Relaxed surfaces of Hf3Al (P63/mmc)

Miller indices refer to the conventional cell with roughly a = 6.1 Å, c = 5.0 Å. A slab's termination, or an adsorbate's site, needn't be the most stable one. Unless it was free, the lattice is the bulk crystal's, which may come from another functional.

A (20-21) slab (8 Al and 24 Hf atoms), relaxed in RPBE:
32
Lattice="6.2094 0 0 3.1047 11.4233 0 0 0 22.544" pbc="T T F"
Hf 6.209 4.647 7.57
Al 3.105 4.823 7.616
Hf 4.64 10.482 7.579
Hf 7.779 10.482 7.579
Hf 3.105 1.733 7.921
Hf 4.689 7.289 7.937
Hf 7.729 7.289 7.937
Al 6.209 1.623 8.014
Al 3.105 9.189 9.841
Hf 1.517 3.489 9.857
Hf 4.692 3.489 9.857
Hf 6.209 9.131 9.873
Al 6.209 6.104 10.247
Hf 1.545 0.351 10.312
Hf 4.664 0.351 10.312
Hf 3.105 6.187 10.262
Hf 4.664 7.924 12.232
Hf 7.754 7.924 12.232
Hf 3.105 2.088 12.282
Al 6.209 2.171 12.297
Hf 1.517 4.786 12.687
Hf 4.692 4.786 12.687
Al 6.209 10.509 12.703
Hf 3.105 10.567 12.671
Al 6.209 6.652 14.53
Hf 1.52 0.986 14.607
Hf 4.689 0.986 14.607
Hf 3.105 6.542 14.623
Al 3.105 3.452 14.928
Hf 6.209 3.628 14.974
Hf 4.674 9.216 14.965
Hf 7.745 9.216 14.965

A (20-21) slab with CO added as an adsorbate (8 Al, 1 C, 24 Hf and 1 O atoms), relaxed in RPBE with the first 16 atoms held:
34
Lattice="6.2094 0 0 3.1047 11.4233 0 0 0 22.544" pbc="T T F"
Hf 6.209 4.647 6.32
Hf 4.64 10.482 6.329
Hf 7.779 10.482 6.329
Al 3.105 4.823 6.366
Hf 3.105 1.733 6.671
Hf 4.689 7.289 6.687
Hf 7.729 7.289 6.687
Al 6.209 1.623 6.764
Hf 1.517 3.489 8.607
Hf 4.692 3.489 8.607
Hf 6.209 9.131 8.623
Al 3.105 9.189 8.591
Al 6.209 6.104 8.997
Hf 3.105 6.187 9.012
Hf 1.545 0.351 9.062
Hf 4.664 0.351 9.062
Hf 3.099 2.104 11.006
Al 6.209 2.178 11.048
Hf 4.67 7.922 10.985
Hf 7.764 7.916 10.954
Hf 1.502 4.795 11.418
Hf 4.688 4.798 11.417
Hf 3.12 10.572 11.441
Al 6.209 10.514 11.507
Al 6.196 6.619 13.291
Hf 4.684 0.99 13.355
Hf 3.086 6.468 13.384
Hf 1.533 0.99 13.474
Al 3.097 3.476 13.667
Hf 6.195 3.672 13.719
Hf 7.75 9.14 13.711
Hf 4.682 9.191 13.821
C 3.008 10.789 13.922
O 4.156 10.924 14.887

A (20-21) slab with CO added as an adsorbate (8 Al, 1 C, 24 Hf and 1 O atoms), relaxed in RPBE with the first 16 atoms held:
34
Lattice="6.2094 0 0 3.1047 11.4233 0 0 0 22.544" pbc="T T F"
Hf 6.209 4.647 6.32
Hf 4.64 10.482 6.329
Hf 7.779 10.482 6.329
Al 3.105 4.823 6.366
Hf 3.105 1.733 6.671
Hf 4.689 7.289 6.687
Hf 7.729 7.289 6.687
Al 6.209 1.623 6.764
Hf 1.517 3.489 8.607
Hf 4.692 3.489 8.607
Hf 6.209 9.131 8.623
Al 3.105 9.189 8.591
Al 6.209 6.104 8.997
Hf 3.105 6.187 9.012
Hf 1.545 0.351 9.062
Hf 4.664 0.351 9.062
Hf 3.097 2.103 11.013
Hf 4.657 7.913 10.96
Hf 7.765 7.919 10.988
Al 6.202 2.174 11.063
Hf 1.512 4.795 11.431
Hf 4.686 4.794 11.431
Hf 3.105 10.574 11.428
Al 6.225 10.501 11.451
Al 6.21 6.628 13.301
Hf 1.562 0.956 13.398
Hf 3.102 6.44 13.424
Hf 4.626 0.948 13.494
Al 3.099 3.453 13.669
Hf 4.676 9.177 13.691
Hf 6.208 3.665 13.753
Hf 7.726 9.207 13.809
C 6.064 10.796 14.306
O 7.352 10.92 14.997
